Relaxed structures: Fm-3m ScN(100) on I-42m Zr3GeO8(001)

5 cells of ScN(100) on 2 of Zr3GeO8(001), with [031] along [110]; the film is strained by −0.5% and −0.5% in the plane and +0.5% along its normal. The learned potential PET-MAD placed the film on the substrate, for up to three pairs of terminations. DFT then relaxed up to 6 Å on each side of the interface, with the rest of the substrate held and the rest of the film rigid, and the same atoms of each slab alone.

The interface (8 Ge, 50 N, 64 O, 50 Sc and 24 Zr atoms), relaxed in r2SCAN+rVV10:
196
Lattice="5.0088 5.0088 0 -5.0088 5.0088 0 0 0 56" pbc="T T F"
O 1.334 1.342 6.88
O -1.346 3.671 6.878
O 3.663 3.671 6.878
O 1.334 6.351 6.88
Ge 2.499 2.505 7.585
Ge 2.499 7.514 7.585
Zr -0.006 5.011 7.815
Zr 5.003 5.011 7.815
O 1.418 3.585 8.547
O -1.429 6.434 8.546
O 3.58 6.434 8.546
O 1.418 8.594 8.547
O 0.961 0.966 9.482
O -0.971 4.044 9.48
O 4.038 4.044 9.48
O 0.961 5.975 9.482
Zr -0.002 2.507 10.371
Zr -2.508 5.012 10.372
Zr 2.501 5.012 10.372
Zr -0.002 7.516 10.371
O -1.531 1.532 11.302
O -3.479 3.48 11.3
O 1.53 3.48 11.3
O -1.531 6.541 11.302
O 1.069 1.069 12.064
O -1.069 3.94 12.064
O 3.94 3.94 12.064
O 1.069 6.078 12.064
Ge 0 0 13.001
Zr -2.504 2.504 13.001
Zr 2.504 2.504 13.001
Ge 0 5.009 13.001
O -1.069 1.069 13.938
O -3.94 3.94 13.938
O 1.069 3.94 13.938
O -1.069 6.078 13.938
O 1.519 1.519 14.663
O -1.519 3.49 14.663
O 3.49 3.49 14.663
O 1.519 6.528 14.663
Zr 0 2.504 15.614
Zr -2.504 5.009 15.614
Zr 2.504 5.009 15.614
Zr 0 7.513 15.614
O -0.985 0.985 16.566
O -4.023 4.023 16.566
O 0.985 4.023 16.566
O -0.985 5.994 16.566
O 1.435 1.435 17.291
O -1.435 3.573 17.291
O 3.573 3.573 17.291
O 1.435 6.444 17.291
Zr 0 0 18.228
Ge -2.504 2.504 18.228
Ge 2.504 2.504 18.228
Zr 0 5.009 18.228
O -1.435 1.435 19.165
O -3.573 3.573 19.165
O 1.435 3.573 19.165
O -1.435 6.444 19.165
O 0.986 0.986 19.89
O -0.986 4.023 19.89
O 4.023 4.023 19.89
O 0.986 5.994 19.89
Zr 0 2.504 20.841
Zr -2.504 5.009 20.841
Zr 2.504 5.009 20.841
Zr 0 7.513 20.841
O -3.465 3.465 21.732
O 1.503 3.535 21.834
O -1.489 6.52 21.831
O 3.479 6.507 21.774
O 1.091 1.112 22.402
O -1.037 3.827 22.59
O 3.937 4.024 22.583
O 1.021 6.101 22.552
Ge 0.028 0.155 23.413
Zr 2.44 7.433 23.409
Ge 0.003 4.953 23.465
Zr -2.484 7.53 23.509
O -3.869 4.008 24.211
O -0.969 1.272 24.379
O -1.209 5.759 24.437
O 1.166 4.113 24.492
O 1.461 1.538 24.956
O 1.652 6.791 25.188
O -1.35 8.155 25.224
Zr 0.437 8.212 25.989
Zr -0.123 1.85 26.414
Zr -2.069 6.056 26.378
Zr 1.416 4.907 26.511
O -0.768 3.775 26.657
O -3.882 4.97 26.84
O 3.244 5.63 26.916
O -0.054 6.433 26.929
O 1.806 2.789 26.973
Sc -0.988 3.801 28.845
N 1.129 4.815 28.84
N -1.97 5.812 28.837
N 0.009 1.814 28.873
Sc 2.093 2.814 28.989
Sc -3.96 4.764 28.961
Sc 3.105 5.81 28.982
Sc 0.077 6.82 29.011
N 2.044 7.82 29.004
N -0.889 8.755 29.049
Sc 0.064 1.807 31.178
N 2.054 2.793 31.197
N -0.93 3.811 31.152
N -3.936 4.82 31.201
Sc 1.061 4.798 31.19
Sc -1.943 5.79 31.188
N 3.074 5.8 31.207
N 0.064 6.772 31.208
Sc 2.081 7.81 31.186
Sc -0.93 8.81 31.204
N 0.06 1.801 33.43
Sc 2.068 2.796 33.437
Sc -0.936 3.797 33.436
Sc -3.941 4.801 33.434
N 1.068 4.795 33.429
N -1.938 5.799 33.427
Sc 3.072 5.803 33.435
Sc 0.067 6.802 33.436
N 2.071 7.809 33.438
N -0.933 8.802 33.446
Sc 0.066 1.794 35.677
N 2.069 2.796 35.677
N -0.936 3.798 35.677
N -3.941 4.799 35.677
Sc 1.068 4.799 35.677
Sc -1.938 5.801 35.677
N 3.071 5.801 35.677
N 0.066 6.803 35.677
Sc 2.07 7.805 35.677
Sc -0.936 8.806 35.677
N 0.066 1.794 37.94
Sc 2.069 2.796 37.94
Sc -0.936 3.798 37.94
Sc -3.941 4.799 37.94
N 1.068 4.799 37.94
N -1.938 5.801 37.94
Sc 3.071 5.801 37.94
Sc 0.066 6.803 37.94
N 2.07 7.805 37.94
N -0.936 8.806 37.94
Sc 0.066 1.794 40.203
N 2.069 2.796 40.203
N -0.936 3.798 40.203
N -3.941 4.799 40.203
Sc 1.068 4.799 40.203
Sc -1.938 5.801 40.203
N 3.071 5.801 40.203
N 0.066 6.803 40.203
Sc 2.07 7.805 40.203
Sc -0.936 8.806 40.203
N 0.066 1.794 42.466
Sc 2.069 2.796 42.466
Sc -0.936 3.798 42.466
Sc -3.941 4.799 42.466
N 1.068 4.799 42.466
N -1.938 5.801 42.466
Sc 3.071 5.801 42.466
Sc 0.066 6.803 42.466
N 2.07 7.805 42.466
N -0.936 8.806 42.466
Sc 0.066 1.794 44.728
N 2.069 2.796 44.728
N -0.936 3.798 44.728
N -3.941 4.799 44.728
Sc 1.068 4.799 44.728
Sc -1.938 5.801 44.728
N 3.071 5.801 44.728
N 0.066 6.803 44.728
Sc 2.07 7.805 44.728
Sc -0.936 8.806 44.728
N 0.064 1.794 46.967
Sc 2.072 2.797 46.951
Sc -0.933 3.799 46.951
Sc -3.938 4.801 46.951
N 1.066 4.799 46.967
N -1.94 5.801 46.967
Sc 3.074 5.802 46.951
Sc 0.069 6.804 46.951
N 2.068 7.804 46.967
N -0.938 8.806 46.967
Sc 0.066 1.794 49.132
Sc 1.068 4.799 49.132
Sc -1.938 5.801 49.132
Sc 2.069 7.804 49.132
Sc -0.936 8.806 49.132
N 2.069 2.796 49.158
N -0.936 3.798 49.158
N -3.941 4.799 49.158
N 3.071 5.801 49.158
N 0.066 6.803 49.158

The strained slab of Fm-3m ScN(100) alone (50 N and 50 Sc atoms), relaxed in r2SCAN+rVV10:
100
Lattice="5.0088 5.0088 0 -5.0088 5.0088 0 0 0 33.6" pbc="T T F"
N 0.069 1.794 6.699
Sc 2.073 2.796 6.705
Sc -0.932 3.797 6.705
Sc -3.938 4.799 6.705
N 1.071 4.799 6.699
N -1.935 5.801 6.699
Sc 3.075 5.801 6.705
Sc 0.07 6.803 6.705
N 2.072 7.804 6.699
N -0.933 8.806 6.699
Sc 0.069 1.794 8.894
N 2.073 2.796 8.887
N -0.933 3.797 8.887
N -3.938 4.799 8.887
Sc 1.071 4.799 8.894
Sc -1.934 5.801 8.894
N 3.074 5.801 8.887
N 0.069 6.803 8.887
Sc 2.073 7.804 8.894
Sc -0.933 8.806 8.894
N 0.069 1.794 11.144
Sc 2.073 2.796 11.144
Sc -0.933 3.797 11.144
Sc -3.938 4.799 11.144
N 1.071 4.799 11.144
N -1.934 5.801 11.144
Sc 3.075 5.801 11.144
Sc 0.069 6.803 11.144
N 2.073 7.804 11.144
N -0.933 8.806 11.144
Sc 0.069 1.794 13.386
N 2.073 2.796 13.386
N -0.933 3.797 13.386
N -3.938 4.799 13.386
Sc 1.071 4.799 13.386
Sc -1.934 5.801 13.386
N 3.074 5.801 13.386
N 0.069 6.803 13.386
Sc 2.073 7.804 13.386
Sc -0.933 8.806 13.386
N 0.069 1.794 15.649
Sc 2.073 2.796 15.649
Sc -0.933 3.797 15.649
Sc -3.938 4.799 15.649
N 1.071 4.799 15.649
N -1.934 5.801 15.649
Sc 3.074 5.801 15.649
Sc 0.069 6.803 15.649
N 2.073 7.804 15.649
N -0.933 8.806 15.649
Sc 0.069 1.794 17.912
N 2.073 2.796 17.912
N -0.933 3.797 17.912
N -3.938 4.799 17.912
Sc 1.071 4.799 17.912
Sc -1.934 5.801 17.912
N 3.074 5.801 17.912
N 0.069 6.803 17.912
Sc 2.073 7.804 17.912
Sc -0.933 8.806 17.912
N 0.069 1.794 20.175
Sc 2.073 2.796 20.175
Sc -0.933 3.797 20.175
Sc -3.938 4.799 20.175
N 1.071 4.799 20.175
N -1.934 5.801 20.175
Sc 3.074 5.801 20.175
Sc 0.069 6.803 20.175
N 2.073 7.804 20.175
N -0.933 8.806 20.175
Sc 0.069 1.794 22.438
N 2.073 2.796 22.438
N -0.933 3.797 22.438
N -3.938 4.799 22.438
Sc 1.071 4.799 22.438
Sc -1.934 5.801 22.438
N 3.074 5.801 22.438
N 0.069 6.803 22.438
Sc 2.073 7.804 22.438
Sc -0.933 8.806 22.438
N 0.067 1.794 24.676
Sc 2.075 2.797 24.66
Sc -0.93 3.799 24.66
Sc -3.935 4.8 24.66
N 1.069 4.799 24.676
N -1.936 5.801 24.676
Sc 3.077 5.802 24.66
Sc 0.072 6.804 24.66
N 2.071 7.804 24.676
N -0.934 8.806 24.676
Sc 0.069 1.794 26.841
Sc 1.071 4.799 26.841
Sc -1.934 5.801 26.841
Sc 2.073 7.804 26.841
Sc -0.933 8.806 26.841
N 2.073 2.796 26.867
N -0.933 3.797 26.867
N -3.938 4.799 26.867
N 3.075 5.801 26.867
N 0.069 6.803 26.867

The interface (8 Ge, 50 N, 64 O, 50 Sc and 24 Zr atoms), relaxed in r2SCAN+rVV10:
196
Lattice="5.0088 5.0088 0 -5.0088 5.0088 0 0 0 56" pbc="T T F"
O 1.163 1.177 6.801
O -1.17 3.853 6.801
O 3.839 3.853 6.801
O 1.163 6.186 6.801
Zr -0.005 2.514 7.759
Zr -2.511 5.018 7.758
Zr 2.498 5.018 7.758
Zr -0.005 7.523 7.759
O -3.507 3.511 8.649
O 1.502 3.511 8.649
O -1.504 1.508 8.65
O -1.504 6.517 8.65
O 1.074 1.077 9.476
O -1.073 3.934 9.476
O 1.074 6.085 9.476
O -1.073 8.943 9.476
Ge 0 0 10.387
Zr -2.505 2.506 10.363
Zr 2.503 2.506 10.363
Ge 0 5.009 10.387
O -1.078 1.078 11.299
O -3.929 3.932 11.299
O 1.079 3.932 11.299
O -1.078 6.087 11.299
O 1.519 1.519 12.042
O -1.519 3.49 12.042
O 3.49 3.49 12.042
O 1.519 6.528 12.042
Zr 0 2.504 12.994
Zr -2.504 5.009 12.994
Zr 2.504 5.009 12.994
Zr 0 7.513 12.994
O -0.985 0.985 13.946
O -4.023 4.023 13.946
O 0.985 4.023 13.946
O -0.985 5.994 13.946
O 1.435 1.435 14.671
O -1.435 3.573 14.671
O 3.573 3.573 14.671
O 1.435 6.444 14.671
Zr 0 0 15.608
Ge -2.504 2.504 15.608
Ge 2.504 2.504 15.608
Zr 0 5.009 15.608
O -1.435 1.435 16.545
O -3.573 3.573 16.545
O 1.435 3.573 16.545
O -1.435 6.444 16.545
O 0.986 0.986 17.269
O -0.986 4.023 17.269
O 4.023 4.023 17.269
O 0.986 5.994 17.269
Zr 0 2.504 18.221
Zr -2.504 5.009 18.221
Zr 2.504 5.009 18.221
Zr 0 7.513 18.221
O -1.519 1.519 19.173
O -3.49 3.49 19.173
O 1.519 3.49 19.173
O -1.519 6.528 19.173
O 1.069 1.069 19.898
O -1.069 3.94 19.898
O 3.94 3.94 19.898
O 1.069 6.078 19.898
Ge 0 0 20.835
Zr -2.504 2.504 20.835
Zr 2.504 2.504 20.835
Ge 0 5.009 20.835
O -3.899 3.952 21.712
O 3.92 6.065 21.745
O 1.056 3.944 21.789
O -1.089 6.038 21.782
O 1.458 1.532 22.397
O -1.52 8.461 22.516
O -1.558 3.462 22.632
O 1.49 6.499 22.576
Zr 0.028 2.49 23.428
Zr 2.448 4.924 23.448
Zr -2.672 5.016 23.361
Zr -0.024 7.415 23.597
O 3.812 6.155 24.325
O 0.89 9.045 24.301
O 0.856 4.054 24.466
O -1.291 6.031 24.468
O 1.305 1.36 25.019
O -1.455 8.543 25.106
O 1.131 6.636 25.509
Zr 4.71 5.131 25.922
Ge -2.209 7.064 25.884
O -1.327 3.389 26.65
Zr 0.357 4.637 26.552
Ge 2.058 7.492 26.842
O 1.672 2.945 26.939
O -4.017 4.062 26.93
O 2.967 5.692 26.892
O -1.039 6.273 26.966
N 0.587 4.565 28.718
N 1.77 7.424 28.764
Sc 1.69 2.432 28.968
Sc -1.302 3.5 29.026
Sc 2.806 5.415 28.955
Sc -0.444 6.539 28.985
N -0.247 1.434 29.093
Sc -4.278 4.504 29.051
N -1.299 8.498 29.146
N -2.362 5.472 29.205
N -1.297 3.462 31.223
N 2.672 5.487 31.247
Sc -0.293 1.481 31.254
N 1.676 2.51 31.283
N -4.295 4.439 31.296
Sc 0.708 4.491 31.284
Sc -2.314 5.474 31.282
N -0.276 6.479 31.252
Sc 1.697 7.458 31.292
Sc -1.31 8.486 31.263
N -0.307 1.465 33.521
Sc 1.702 2.473 33.51
Sc -1.302 3.472 33.52
Sc -4.312 4.476 33.511
N 0.69 4.479 33.496
N -2.299 5.479 33.537
Sc 2.714 5.475 33.516
Sc -0.311 6.481 33.519
N 1.712 7.477 33.495
N -1.306 8.483 33.537
Sc -0.301 1.47 35.76
N 1.703 2.471 35.76
N -1.303 3.473 35.76
N -4.308 4.475 35.76
Sc 0.701 4.475 35.76
Sc -2.304 5.477 35.76
N 2.705 5.477 35.76
N -0.301 6.478 35.76
Sc 1.703 7.48 35.76
Sc -1.302 8.482 35.76
N -0.301 1.47 38.023
Sc 1.703 2.471 38.023
Sc -1.303 3.473 38.023
Sc -4.308 4.475 38.023
N 0.701 4.475 38.023
N -2.304 5.477 38.023
Sc 2.705 5.477 38.023
Sc -0.301 6.478 38.023
N 1.703 7.48 38.023
N -1.302 8.482 38.023
Sc -0.301 1.47 40.286
N 1.703 2.471 40.286
N -1.303 3.473 40.286
N -4.308 4.475 40.286
Sc 0.701 4.475 40.286
Sc -2.304 5.477 40.286
N 2.705 5.477 40.286
N -0.301 6.478 40.286
Sc 1.703 7.48 40.286
Sc -1.302 8.482 40.286
N -0.301 1.47 42.548
Sc 1.703 2.471 42.548
Sc -1.303 3.473 42.548
Sc -4.308 4.475 42.548
N 0.701 4.475 42.548
N -2.304 5.477 42.548
Sc 2.705 5.477 42.548
Sc -0.301 6.478 42.548
N 1.703 7.48 42.548
N -1.302 8.482 42.548
Sc -0.301 1.47 44.811
N 1.703 2.471 44.811
N -1.303 3.473 44.811
N -4.308 4.475 44.811
Sc 0.701 4.475 44.811
Sc -2.304 5.477 44.811
N 2.705 5.477 44.811
N -0.301 6.478 44.811
Sc 1.703 7.48 44.811
Sc -1.302 8.482 44.811
Sc 1.705 2.473 47.034
Sc -1.3 3.474 47.034
Sc -4.305 4.476 47.034
Sc 2.707 5.478 47.034
Sc -0.298 6.48 47.034
N -0.303 1.469 47.05
N 0.699 4.475 47.05
N -2.306 5.476 47.05
N 1.701 7.48 47.05
N -1.304 8.482 47.05
Sc -0.301 1.47 49.215
N 1.703 2.471 49.241
N -1.302 3.473 49.241
N -4.308 4.475 49.241
Sc 0.701 4.475 49.215
Sc -2.304 5.476 49.215
N 2.705 5.477 49.241
N -0.301 6.478 49.241
Sc 1.703 7.48 49.215
Sc -1.302 8.482 49.215
